Relaxed surfaces of AlFe3 (P4/mmm)

Miller indices refer to the conventional cell with roughly a = 2.9 Å, c = 5.8 Å. A slab's termination, or an adsorbate's site, needn't be the most stable one. Unless it was free, the lattice is the bulk crystal's, which may come from another functional.

A (001) slab (2 Al and 6 Fe atoms, net moment 15.6 μB), relaxed in r2SCAN with the first 4 atoms held:
8
Lattice="3.0201 0 0 0 3.0201 0 0 0 23.4517" pbc="T T F"
Fe 1.51 1.51 5.824
Fe 0 0 7.066
Fe 1.51 1.51 8.377
Al 0 0 9.776
Fe 1.51 1.51 11.188
Fe 0 0 12.456
Fe 1.51 1.51 13.789
Al 0 0 15.057

A (001) slab with N added as an adsorbate (8 Al, 24 Fe and 1 N atoms, net moment 62.8 μB), relaxed in r2SCAN with the first 16 atoms held:
33
Lattice="6.0402 0 0 0 6.0402 0 0 0 23.4517" pbc="T T F"
Al 0 0 5.897
Al 3.02 0 5.897
Al 0 3.02 5.897
Al 3.02 3.02 5.897
Fe 1.51 1.51 7.166
Fe 4.53 1.51 7.166
Fe 1.51 4.53 7.166
Fe 4.53 4.53 7.166
Fe 0 0 8.498
Fe 3.02 0 8.498
Fe 0 3.02 8.498
Fe 3.02 3.02 8.498
Fe 1.51 1.51 9.776
Fe 4.53 1.51 9.776
Fe 1.51 4.53 9.776
Fe 4.53 4.53 9.776
Al 0 0 11.153
Al 3.02 0 11.191
Al 0 3.02 11.191
Al 3.02 3.02 11.194
Fe 1.53 1.53 12.603
Fe 4.51 1.53 12.603
Fe 1.53 4.51 12.603
Fe 4.51 4.51 12.602
Fe 0 0 13.691
Fe 3.02 0 13.918
Fe 0 3.02 13.918
Fe 3.02 3.02 14.033
Fe 1.404 1.404 15.219
Fe 4.635 1.404 15.219
Fe 1.404 4.635 15.219
Fe 4.635 4.635 15.218
N 0 0 15.664

A (001) slab (8 Al and 24 Fe atoms, net moment 62.4 μB), relaxed in r2SCAN with the first 16 atoms held:
32
Lattice="6.0402 0 0 0 6.0402 0 0 0 23.4517" pbc="T T F"
Al 0 0 5.897
Al 3.02 0 5.897
Al 0 3.02 5.897
Al 3.02 3.02 5.897
Fe 1.51 1.51 7.166
Fe 4.53 1.51 7.166
Fe 1.51 4.53 7.166
Fe 4.53 4.53 7.166
Fe 0 0 8.498
Fe 3.02 0 8.498
Fe 0 3.02 8.498
Fe 3.02 3.02 8.498
Fe 1.51 1.51 9.776
Fe 4.53 1.51 9.776
Fe 1.51 4.53 9.776
Fe 4.53 4.53 9.776
Al 0 0 11.18
Al 3.02 0 11.18
Al 0 3.02 11.18
Al 3.02 3.02 11.18
Fe 1.51 1.51 12.577
Fe 4.53 1.51 12.577
Fe 1.51 4.53 12.577
Fe 4.53 4.53 12.577
Fe 0 0 13.885
Fe 3.02 0 13.885
Fe 0 3.02 13.885
Fe 3.02 3.02 13.886
Fe 1.51 1.51 15.127
Fe 4.53 1.51 15.127
Fe 1.51 4.53 15.127
Fe 4.53 4.53 15.127

A (001) slab with O added as an adsorbate (8 Al, 24 Fe and 1 O atoms, net moment 62.3 μB), relaxed in r2SCAN with the first 16 atoms held:
33
Lattice="6.0402 0 0 0 6.0402 0 0 0 23.4517" pbc="T T F"
Fe 1.51 1.51 5.824
Fe 4.53 1.51 5.824
Fe 1.51 4.53 5.824
Fe 4.53 4.53 5.824
Fe 0 0 7.066
Fe 3.02 0 7.066
Fe 0 3.02 7.066
Fe 3.02 3.02 7.066
Fe 1.51 1.51 8.377
Fe 4.53 1.51 8.377
Fe 1.51 4.53 8.377
Fe 4.53 4.53 8.377
Al 0 0 9.776
Al 3.02 0 9.776
Al 0 3.02 9.776
Al 3.02 3.02 9.776
Fe 1.515 1.51 11.193
Fe 4.529 1.51 11.194
Fe 1.496 4.53 11.168
Fe 4.547 4.53 11.171
Fe 3.021 3.078 12.439
Fe 3.021 5.982 12.439
Fe 0.005 3.043 12.49
Fe 0.005 6.017 12.49
Fe 1.579 1.51 13.678
Fe 4.468 1.51 13.671
Fe 1.468 4.53 13.88
Fe 4.585 4.53 13.875
Al 3.027 3.061 15.036
Al 3.027 5.999 15.036
Al 0.006 0.007 15.178
Al 0.006 3.013 15.178
O 0.031 1.51 16.069
